Relaxed structures: F-43m GaSb(110) on I4/mmm OsAl2(101)

2 cells of GaSb(110) on 4 of OsAl2(101), with [001] along [010]; the film is strained by +3.1% and +2.6% in the plane and −1.5% along its normal. The learned potential PET-MAD placed the film on the substrate, for up to three pairs of terminations. DFT then relaxed up to 6 Å on each side of the interface, with the rest of the substrate held and the rest of the film rigid, and the same atoms of each slab alone.

The interface (64 Al, 22 Ga, 32 Os and 22 Sb atoms), relaxed in r2SCAN+rVV10:
140
Lattice="-6.2982 0 0 0 -8.8632 0 0 0 60.48" pbc="T T F"
Al -4.724 -8.099 7.56
Al -1.575 -8.099 7.56
Al -3.149 -3.668 7.56
Al 0 -3.668 7.56
Os -4.722 -5.385 8.543
Os -1.573 -5.385 8.543
Os -6.297 -0.953 8.543
Os -3.147 -0.953 8.543
Al -6.297 -7.187 9.481
Al -3.148 -7.187 9.481
Al -4.722 -2.756 9.481
Al -1.573 -2.756 9.481
Al -6.297 -4.737 10.396
Al -3.148 -4.737 10.396
Al -4.723 -0.305 10.396
Al -1.573 -0.305 10.396
Os -4.723 -6.543 11.481
Os -1.574 -6.543 11.481
Os -6.297 -2.111 11.481
Os -3.148 -2.111 11.481
Al -6.297 -8.357 12.436
Al -3.148 -8.357 12.436
Al -4.723 -3.925 12.436
Al -1.574 -3.925 12.436
Al -3.149 -5.891 13.412
Al 0 -5.891 13.412
Al -4.724 -1.46 13.412
Al -1.575 -1.46 13.412
Os -4.724 -7.7 14.408
Os -1.575 -7.7 14.408
Os -3.149 -3.269 14.408
Os 0 -3.269 14.408
Al -4.724 -5.078 15.405
Al -1.575 -5.078 15.405
Al -3.149 -0.646 15.405
Al 0 -0.646 15.405
Al -3.149 -7.01 16.355
Al 0 -7.01 16.355
Al -4.724 -2.578 16.355
Al -1.575 -2.578 16.355
Os -4.724 -8.819 17.352
Os -1.575 -8.819 17.352
Os -3.149 -4.388 17.352
Os 0 -4.388 17.352
Al -4.724 -6.197 18.349
Al -1.575 -6.197 18.349
Al -3.149 -1.765 18.349
Al 0 -1.765 18.349
Al -3.149 -8.129 19.299
Al 0 -8.129 19.299
Al -4.724 -3.697 19.299
Al -1.575 -3.697 19.299
Os -3.149 -5.507 20.296
Os 0 -5.507 20.296
Os -4.724 -1.075 20.296
Os -1.575 -1.075 20.296
Al -4.724 -7.316 21.292
Al -1.575 -7.316 21.292
Al -3.149 -2.884 21.292
Al 0 -2.884 21.292
Al -4.724 -4.816 22.243
Al -1.575 -4.816 22.243
Al -3.149 -0.385 22.243
Al 0 -0.385 22.243
Os -3.149 -6.625 23.239
Os 0 -6.625 23.239
Os -4.724 -2.194 23.239
Os -1.575 -2.194 23.239
Al -4.724 -8.435 24.236
Al -1.575 -8.435 24.236
Al -3.149 -4.003 24.236
Al 0 -4.003 24.236
Al -4.724 -5.933 25.194
Al -1.573 -5.934 25.192
Al -3.144 -1.503 25.194
Al -0.001 -1.504 25.195
Os -3.145 -7.757 26.176
Os -0.002 -7.751 26.192
Os -4.723 -3.322 26.176
Os -1.571 -3.311 26.192
Al -3.141 -5.123 27.192
Al -0.009 -5.134 27.2
Al -4.713 -0.694 27.189
Al -1.568 -0.715 27.206
Al -4.706 -7.093 28.111
Al -1.602 -7.085 28.141
Al -3.187 -2.65 28.133
Al -6.25 -2.646 28.164
Os -4.716 -4.469 29.096
Os -1.561 -4.474 29.131
Os -0.018 -0.064 29.132
Os -3.148 -0.036 29.139
Al -6.252 -6.195 30.049
Al -3.219 -6.189 30.041
Al -1.629 -1.925 30.08
Al -4.686 -1.708 30.139
Ga -0.915 -8.482 31.369
Ga -1.747 -4.438 31.61
Sb -3.436 -8.024 31.825
Sb -4.247 -3.677 31.752
Sb -0.771 -1.454 33.559
Ga -5.423 -8.098 33.732
Sb -0.67 -5.744 33.739
Ga -5.511 -3.579 34.017
Ga -2.301 -5.782 35.848
Ga -2.232 -1.268 35.799
Sb -3.836 -7.98 35.865
Sb -3.727 -3.506 35.92
Ga -5.419 -7.998 37.975
Sb -0.663 -5.782 37.975
Ga -5.419 -3.567 37.975
Sb -0.663 -1.35 37.975
Sb -3.812 -7.997 40.103
Ga -2.27 -5.782 40.104
Sb -3.812 -3.566 40.103
Ga -2.27 -1.351 40.104
Ga -5.419 -7.998 42.232
Sb -0.663 -5.782 42.232
Ga -5.419 -3.567 42.232
Sb -0.663 -1.35 42.232
Sb -3.812 -7.997 44.36
Ga -2.27 -5.782 44.361
Sb -3.812 -3.566 44.36
Ga -2.27 -1.351 44.361
Ga -5.419 -7.998 46.489
Sb -0.663 -5.782 46.489
Ga -5.419 -3.567 46.489
Sb -0.663 -1.35 46.489
Sb -3.831 -7.994 48.628
Ga -2.281 -5.78 48.612
Sb -3.831 -3.563 48.628
Ga -2.281 -1.348 48.612
Sb -0.631 -5.78 50.728
Sb -0.631 -1.348 50.728
Ga -5.388 -7.995 50.822
Ga -5.388 -3.563 50.822
Ga -2.709 -5.784 52.341
Ga -2.709 -1.352 52.341
Sb -3.976 -8.001 53.093
Sb -3.976 -3.569 53.093

The strained slab of F-43m GaSb(110) alone (22 Ga and 22 Sb atoms), relaxed in r2SCAN+rVV10:
44
Lattice="-6.2982 0 0 0 -8.8632 0 0 0 35.84" pbc="T T F"
Sb -4.034 -8.357 7.06
Sb -4.034 -3.927 7.06
Ga -2.764 -6.141 7.807
Ga -2.765 -1.71 7.809
Ga -5.441 -8.351 9.332
Ga -5.441 -3.92 9.332
Sb -0.683 -6.135 9.419
Sb -0.683 -1.704 9.42
Sb -3.878 -8.351 11.524
Ga -2.326 -6.136 11.538
Sb -3.878 -3.919 11.524
Ga -2.326 -1.705 11.539
Ga -5.469 -8.355 13.663
Sb -0.713 -6.138 13.662
Ga -5.469 -3.923 13.663
Sb -0.713 -1.707 13.662
Sb -3.862 -8.354 15.791
Ga -2.32 -6.139 15.791
Sb -3.862 -3.922 15.791
Ga -2.32 -1.707 15.791
Ga -5.469 -8.355 17.92
Sb -0.713 -6.138 17.919
Ga -5.469 -3.923 17.92
Sb -0.713 -1.707 17.919
Sb -3.862 -8.354 20.048
Ga -2.32 -6.139 20.048
Sb -3.862 -3.922 20.048
Ga -2.32 -1.707 20.048
Ga -5.469 -8.355 22.177
Sb -0.713 -6.138 22.176
Ga -5.469 -3.923 22.177
Sb -0.713 -1.707 22.176
Sb -3.881 -8.351 24.315
Ga -2.33 -6.136 24.3
Sb -3.881 -3.92 24.315
Ga -2.33 -1.705 24.3
Sb -0.68 -6.137 26.415
Sb -0.68 -1.705 26.415
Ga -5.437 -8.352 26.509
Ga -5.437 -3.92 26.509
Ga -2.758 -6.141 28.028
Ga -2.758 -1.709 28.028
Sb -4.026 -8.357 28.78
Sb -4.026 -3.926 28.78
